Relaxed surfaces of CsBPd14AgS2 (P1)

Miller indices refer to the conventional cell with roughly a = 4.9 Å, b = 4.9 Å, c = 16.5 Å, alpha = 90.0°, beta = 89.9°, gamma = 120.0°. A slab's termination, or an adsorbate's site, needn't be the most stable one. Unless it was free, the lattice is the bulk crystal's, which may come from another functional.

A (001) slab (2 Ag, 2 B, 2 Cs, 28 Pd and 4 S atoms), relaxed in RPBE with the first 32 atoms held:
38
Lattice="5.0075 0 0 0.0369 8.6635 0 0 0 33.3074" pbc="T T F"
Pd 0.881 1.355 11.947
Pd 3.403 5.687 11.947
Pd 3.318 2.811 11.976
Pd 0.924 4.313 11.977
Pd 0.833 7.142 11.976
Pd 3.446 8.645 11.977
Pd 4.224 1.35 14.283
Pd 1.739 2.809 14.282
Ag 4.233 4.251 14.292
Pd 1.739 5.682 14.283
Pd 4.261 7.141 14.282
Ag 1.748 8.583 14.292
Pd 2.578 1.396 16.599
Pd 0.081 2.766 16.615
Pd 2.528 4.246 16.602
Pd 0.092 5.727 16.599
Pd 2.603 7.098 16.615
Pd 0.043 8.578 16.602
B 4.239 4.246 17.791
B 1.754 8.578 17.791
Pd 0.876 1.396 19.015
Pd 3.387 2.801 19.029
Pd 0.936 4.265 19.016
Pd 3.398 5.728 19.015
Pd 0.902 7.132 19.029
Pd 3.458 8.597 19.016
Pd 4.268 1.344 21.347
Pd 1.69 2.836 21.337
Pd 4.2 4.193 21.334
Pd 1.783 5.676 21.347
Pd 4.213 7.168 21.337
Pd 1.715 8.525 21.334
Cs 5.043 8.619 8.653
S 5.017 2.889 10.478
S 2.543 7.18 10.45
S 2.542 1.316 22.826
S 0.044 5.687 22.854
Cs 2.552 4.241 24.651

A (001) slab with H added as an adsorbate (2 Ag, 2 B, 2 Cs, 1 H, 28 Pd and 4 S atoms), relaxed in RPBE with the first 35 atoms held:
39
Lattice="5.0075 0 0 0.0369 8.6635 0 0 0 33.3074" pbc="T T F"
Cs 5.043 8.619 7.403
S 5.017 2.889 9.228
S 2.543 7.18 9.2
Pd 0.881 1.355 10.697
Pd 3.318 2.811 10.726
Pd 0.924 4.313 10.727
Pd 3.403 5.687 10.697
Pd 0.833 7.142 10.726
Pd 3.446 8.645 10.727
Pd 4.224 1.35 13.033
Pd 1.739 2.809 13.032
Ag 4.233 4.251 13.042
Pd 1.739 5.682 13.033
Pd 4.261 7.141 13.032
Ag 1.748 8.583 13.042
Pd 2.578 1.396 15.349
Pd 0.092 5.727 15.349
Pd 0.081 2.766 15.365
Pd 2.528 4.246 15.352
Pd 2.603 7.098 15.365
Pd 0.043 8.578 15.352
B 4.239 4.246 16.541
B 1.754 8.578 16.541
Pd 0.876 1.396 17.765
Pd 3.387 2.801 17.779
Pd 0.936 4.265 17.766
Pd 3.398 5.728 17.765
Pd 0.902 7.132 17.779
Pd 3.458 8.597 17.766
Pd 4.268 1.344 20.097
Pd 1.69 2.836 20.087
Pd 4.2 4.193 20.084
Pd 1.783 5.676 20.097
Pd 4.213 7.168 20.087
Pd 1.715 8.525 20.084
H 2.567 7.125 20.774
S 2.551 1.356 21.6
S 0.04 5.638 21.65
Cs 2.55 4.239 23.442
